Relaxed point defects in Sr2TiO4 (I4/mmm)

Each is one defect in a periodic cell, named by the atoms that it adds and removes. Nearby atoms may have rearranged, and its site needn't be the most stable one. Unless it was free, the lattice is the bulk crystal's, which may come from another functional.

K in place of one Sr atom (KO36Sr17Ti9, charge +1), loosely relaxed in r2SCAN:
63
Lattice="-5.8329 -5.8329 -6.2925 -5.8329 5.8329 -6.2925 5.8329 -5.8329 -6.2925" pbc="T T T"
O -5.832 -4.889 -17.232
K -5.833 -5.813 -14.652
O -3.793 -7.85 -14.604
O -3.771 -3.825 -14.575
Sr -1.963 -5.841 -14.428
Sr -5.833 -1.959 -14.436
Sr -1.985 -1.994 -14.437
Ti -3.911 -3.924 -12.65
O -1.939 -7.824 -12.554
O -3.857 -5.847 -12.634
O -5.832 -3.885 -12.613
O -1.931 -3.897 -12.561
Ti 0 -3.912 -12.558
O -7.764 -1.962 -12.577
O -3.901 -1.962 -12.578
O -9.749 -0.04 -12.564
Ti -7.767 -0.024 -12.594
O -5.833 -0.033 -12.588
Ti -3.897 -0.024 -12.594
O -1.917 -0.042 -12.564
Ti 0.001 -7.704 -12.495
O 0.001 -1.928 -12.423
O 0 -9.859 -12.19
Sr -9.583 -2.045 -10.769
Sr -2.082 -2.042 -10.767
Sr -2 -5.837 -10.74
Sr -5.832 -2.015 -10.733
O 0 -7.65 -10.589
O 0.001 -3.964 -10.602
O -3.878 -3.907 -10.609
O -7.773 -0.02 -10.585
O -3.894 -0.019 -10.584
O -1.96 -5.861 -8.268
O 1.96 -5.865 -8.267
O -5.834 -5.795 -8.289
O -2.039 -2.02 -8.311
O -2.061 2.007 -8.283
O -5.834 -2.235 -8.169
O -5.831 2.034 -8.25
Sr -3.852 -3.892 -8.134
Sr 0.004 -3.927 -8.143
Sr 3.85 -3.893 -8.133
Sr -3.868 -0.011 -8.137
Sr -3.846 3.841 -8.144
O 0 -1.988 -6.353
Ti -1.915 -1.933 -6.38
Ti 1.917 -1.933 -6.38
O -5.831 -0.02 -6.398
Ti -1.922 1.909 -6.358
O -1.921 -3.911 -6.308
O 1.922 -3.911 -6.306
O -3.893 -1.991 -6.26
O -1.974 -0.014 -6.342
O -3.899 1.935 -6.27
Sr 0 -3.873 -4.474
Sr 0.001 -0.022 -4.534
Sr -3.655 -3.802 -4.44
Sr 3.657 -3.801 -4.441
Sr -3.832 -0.002 -4.446
O -1.889 -1.923 -4.323
O 1.89 -1.925 -4.324
O -1.951 1.926 -4.316
Ti 0.001 -0.12 -0.175

K in place of one Sr atom (KO96Sr47Ti24, charge -1), relaxed in r2SCAN:
168
Lattice="-11.6657 7.7772 0 -11.6657 -7.7772 0 0 7.7772 12.585" pbc="T T T"
O -17.499 -0.003 0
O -5.833 -0.003 0
O -11.666 1.94 -0.001
Sr -17.501 -1.947 1.822
Sr -13.61 -1.95 1.82
Sr -9.722 -1.95 1.82
Sr -5.831 -1.947 1.822
Sr -21.395 1.933 1.828
Sr -17.501 1.941 1.822
Sr -13.61 1.943 1.82
Sr -9.722 1.944 1.821
Sr -5.831 1.941 1.822
Sr -1.936 1.932 1.828
Sr -13.6 5.84 1.829
Sr -9.732 5.839 1.828
O -11.667 7.768 1.865
O -15.563 -3.885 1.976
O -11.666 -3.91 1.981
O -7.769 -3.885 1.976
O -19.461 -0.003 1.981
O -15.552 -0.004 1.982
O -11.666 -0.004 1.982
O -7.78 -0.004 1.982
O -3.871 -0.003 1.98
O -15.564 3.877 1.977
O -11.666 3.905 1.982
O -7.768 3.877 1.977
O -13.607 -1.947 4.288
O -9.724 -1.947 4.289
O -17.5 1.934 4.292
O -13.607 1.94 4.288
O -9.725 1.94 4.288
O -5.832 1.934 4.292
O -21.295 2.032 4.304
O -2.037 2.032 4.304
O -13.703 5.738 4.304
O -9.628 5.738 4.304
O -17.497 5.836 4.292
O -5.835 5.836 4.292
K -11.666 7.774 4.395
Sr -11.666 -3.892 4.459
Sr -15.554 -0.004 4.462
Sr -11.666 -0.004 4.461
Sr -7.778 -0.004 4.462
Sr -19.443 3.885 4.459
Sr -15.555 3.884 4.46
Sr -11.666 3.885 4.459
Sr -7.777 3.884 4.46
Sr -3.889 3.886 4.459
Sr -15.556 7.773 4.458
Sr -7.775 7.774 4.458
Ti -13.612 -1.952 6.287
Ti -9.72 -1.952 6.287
O -11.666 -1.949 6.283
O -13.609 -0.003 6.279
O -9.722 -0.003 6.279
O -5.832 -0.003 6.288
O -19.434 1.946 6.305
Ti -17.505 1.941 6.29
O -15.555 1.937 6.28
Ti -13.612 1.946 6.287
O -11.666 1.943 6.282
Ti -9.72 1.946 6.287
O -7.777 1.937 6.28
Ti -5.826 1.941 6.29
O -3.898 1.945 6.305
O -21.38 3.895 6.302
O -17.499 3.885 6.282
O -13.617 3.875 6.302
O -9.715 3.876 6.302
O -5.833 3.885 6.282
O -1.951 3.895 6.302
O -19.442 5.834 6.28
Ti -17.492 5.83 6.29
O -15.564 5.825 6.306
Ti -13.601 5.839 6.251
O -11.666 5.788 6.29
Ti -9.73 5.839 6.251
O -7.768 5.825 6.306
Ti -5.839 5.83 6.29
O -3.889 5.834 6.28
O -13.649 7.774 6.287
O -9.683 7.774 6.287
O -5.834 7.774 6.288
Ti -13.601 9.709 6.251
Ti -9.731 9.709 6.251
O -11.666 9.76 6.29
Sr -15.554 -0.004 8.108
Sr -11.666 -0.003 8.101
Sr -7.777 -0.003 8.108
Sr -19.451 3.876 8.107
Sr -15.547 3.894 8.107
Sr -11.666 3.9 8.104
Sr -7.785 3.894 8.107
Sr -3.881 3.876 8.107
Sr -15.54 7.774 8.108
Sr -11.666 7.773 8.077
Sr -7.792 7.774 8.108
Sr -11.666 11.648 8.104
O -17.483 1.943 8.281
O -13.613 1.93 8.277
O -9.718 1.93 8.278
O -5.848 1.943 8.281
O -21.384 5.84 8.278
O -17.514 5.827 8.281
O -13.611 5.83 8.274
O -9.72 5.83 8.274
O -5.818 5.827 8.281
O -1.947 5.84 8.278
O -13.612 9.718 8.274
O -9.72 9.718 8.274
O -11.665 -0.002 10.55
O -15.551 3.886 10.586
O -11.666 3.906 10.582
O -7.781 3.886 10.586
O -19.419 7.774 10.583
O -15.558 7.774 10.588
O -11.666 7.774 10.583
O -7.774 7.774 10.588
O -3.913 7.774 10.583
O -11.666 11.638 10.583
O -15.551 11.662 10.586
O -7.781 11.662 10.586
Sr -13.612 1.943 10.738
Sr -9.72 1.943 10.738
Sr -21.385 5.829 10.739
Sr -17.5 5.83 10.744
Sr -13.608 5.832 10.737
Sr -9.724 5.833 10.737
Sr -5.832 5.83 10.744
Sr -1.947 5.829 10.739
Sr -17.499 9.717 10.744
Sr -13.607 9.716 10.737
Sr -9.724 9.716 10.737
Sr -5.833 9.717 10.744
O -11.666 1.95 12.54
O -21.379 7.775 12.538
O -1.953 7.775 12.536
O -11.666 13.598 12.535
Ti -11.666 -0.002 12.553
O -17.499 3.886 12.57
Ti -15.554 3.887 12.577
O -13.61 3.886 12.579
Ti -11.666 3.883 12.57
O -9.722 3.886 12.579
Ti -7.778 3.887 12.577
O -5.833 3.886 12.57
O -19.443 5.83 12.579
O -15.555 5.831 12.575
O -11.666 5.831 12.582
O -7.777 5.831 12.575
O -3.889 5.83 12.579
Ti -19.447 7.775 12.571
Ti -15.555 7.775 12.576
O -13.61 7.774 12.577
Ti -11.666 7.775 12.574
O -9.722 7.774 12.577
Ti -7.777 7.775 12.576
Ti -3.884 7.775 12.571
O -19.443 9.719 12.578
O -15.554 9.717 12.574
O -7.777 9.717 12.574
O -3.889 9.719 12.578
Ti -15.553 11.663 12.578
O -13.61 11.663 12.58
Ti -11.666 11.667 12.57
O -9.722 11.663 12.58
Ti -7.779 11.663 12.578
